Relaxed structures: I4/mcm Pt3Ge(101) on Pm-3m HoMg(111)

1 cell of Pt3Ge(101) on 1 of HoMg(111), with [010] along [10-1]; the film is strained by −3.6% and −5.0% in the plane and +6.2% along its normal. The learned potential PET-MAD placed the film on the substrate, for up to three pairs of terminations. DFT then relaxed up to 6 Å on each side of the interface, with the rest of the substrate held and the rest of the film rigid, and the same atoms of each slab alone.

The interface (6 Ge, 6 Ho, 6 Mg and 18 Pt atoms), relaxed in r2SCAN+rVV10:
36
Lattice="5.3226 0 0 -2.6613 4.6095 0 0 0 40.32" pbc="T T F"
Mg -0.001 3.068 6.875
Ho 2.66 1.53 7.917
Mg 2.661 4.603 8.7
Ho -0.002 3.07 9.932
Mg 2.665 1.536 11.104
Ho 0 0 12.138
Mg 0 3.073 13.224
Ho 2.674 1.532 14.338
Mg 2.655 4.605 15.442
Ho 0.019 3.059 16.408
Mg 2.636 1.561 17.965
Pt 0.329 2.777 18.952
Ho 2.659 4.531 19.332
Pt 3.539 2.026 20.517
Pt -0.315 4.284 21.114
Ge 1.304 2.359 21.496
Pt -0.107 0.511 22.079
Pt 3.008 1.456 23.284
Ge -1.366 3.646 23.44
Pt 1.107 3.436 23.735
Ge 0.756 1.834 25.611
Pt -0.74 4.355 25.713
Pt 3.668 1.79 25.899
Pt 2.008 3.912 26.24
Pt 0.001 2.637 28.014
Pt 0.983 0.148 28.41
Ge 3.819 0.119 28.472
Pt 2.68 2.217 28.492
Pt -0.602 1.359 30.516
Ge -1.788 3.438 30.623
Pt 1.084 3.419 30.602
Pt 2.041 0.908 31.047
Pt 2.801 4.233 32.862
Pt 3.748 1.717 33.084
Pt 0.169 3.751 33.199
Ge 1.34 1.683 33.435

The slab of Pm-3m HoMg(111) alone (6 Ho and 6 Mg atoms), relaxed in r2SCAN+rVV10:
12
Lattice="5.3226 0 0 -2.6613 4.6095 0 0 0 25.6" pbc="T T F"
Mg -0.001 3.068 6.928
Ho 2.66 1.53 7.97
Mg 2.661 4.603 8.753
Ho -0.002 3.07 9.985
Mg 2.665 1.536 11.157
Ho 0 0 12.191
Mg 0 3.073 13.277
Ho 2.668 1.536 14.364
Mg -2.642 4.604 15.431
Ho 0.017 3.071 16.584
Mg 2.678 1.537 17.615
Ho -2.634 4.603 18.592

The strained slab of I4/mcm Pt3Ge(101) alone (6 Ge and 18 Pt atoms), relaxed in r2SCAN+rVV10:
24
Lattice="5.3226 0 0 -2.6613 4.6095 0 0 0 25.6" pbc="T T F"
Ge 3.645 0.158 6.524
Pt 1.261 0.149 6.803
Pt -0.456 2.198 6.771
Pt 2.174 2.715 6.802
Ge -1.495 3.113 8.826
Pt 2.655 1.025 9.072
Pt -0.043 0.515 9.433
Pt 0.895 3.072 9.353
Pt -0.669 4.173 11.442
Ge 0.852 1.68 11.472
Pt 3.669 1.665 11.571
Pt 2.021 3.791 11.905
Pt 0.014 2.516 13.678
Pt 0.996 0.028 14.075
Ge 1.171 4.607 14.137
Pt 2.693 2.096 14.157
Pt -0.589 1.238 16.181
Ge -1.775 3.317 16.288
Pt 1.097 3.298 16.267
Pt 2.054 0.788 16.712
Pt 2.814 4.112 18.527
Pt 3.761 1.596 18.749
Pt 0.182 3.631 18.864
Ge 1.353 1.563 19.1

The interface (6 Ge, 6 Ho, 6 Mg and 18 Pt atoms), relaxed in r2SCAN+rVV10:
36
Lattice="5.3226 0 0 -2.6613 4.6095 0 0 0 40.32" pbc="T T F"
Ho 2.658 4.604 7.126
Mg 0 3.07 8.134
Ho 2.662 1.532 9.158
Mg 2.661 4.608 10.303
Ho -0.004 3.071 11.409
Mg 2.661 1.536 12.498
Ho 0 0 13.585
Mg -0.001 3.078 14.788
Ho 2.676 1.537 15.611
Mg -2.641 4.578 16.925
Ho 0.043 3.035 18.439
Mg 2.839 1.461 18.781
Pt 0.474 0.284 19.497
Pt 0.441 4.41 20.862
Pt 3.919 2.362 21
Ge 1.368 2.049 21.104
Pt 2.073 3.715 23.021
Ge -0.865 3.763 23.108
Pt 0.358 1.619 23.322
Pt 3.009 1.195 23.54
Pt 0.397 3.583 25.448
Ge 4.347 0.987 25.634
Pt 3.071 3.191 25.611
Pt 1.424 1.087 25.985
Pt -0.683 2.188 27.758
Pt 2.975 0.093 28.155
Ge 1.706 2.232 28.216
Pt -2.369 4.268 28.237
Pt 0.535 1.641 30.347
Pt 3.231 2.071 30.261
Ge -0.884 4.138 30.368
Pt 1.501 4.166 30.792
Pt 2.099 0.561 32.607
Pt 3.055 3.093 32.829
Pt 0.366 2.599 32.943
Ge 4.483 0.551 33.179

The slab of Pm-3m HoMg(111) alone (6 Ho and 6 Mg atoms), relaxed in r2SCAN+rVV10:
12
Lattice="5.3226 0 0 -2.6613 4.6095 0 0 0 25.6" pbc="T T F"
Ho 2.658 4.604 6.939
Mg 0 3.07 7.947
Ho 2.662 1.532 8.971
Mg 2.661 4.608 10.116
Ho -0.004 3.071 11.222
Mg 2.661 1.536 12.311
Ho 0 0 13.398
Mg -0.001 3.074 14.389
Ho 2.66 1.539 15.565
Mg -0.001 0.002 16.814
Ho 0.005 3.072 17.502
Mg 2.664 1.537 18.631
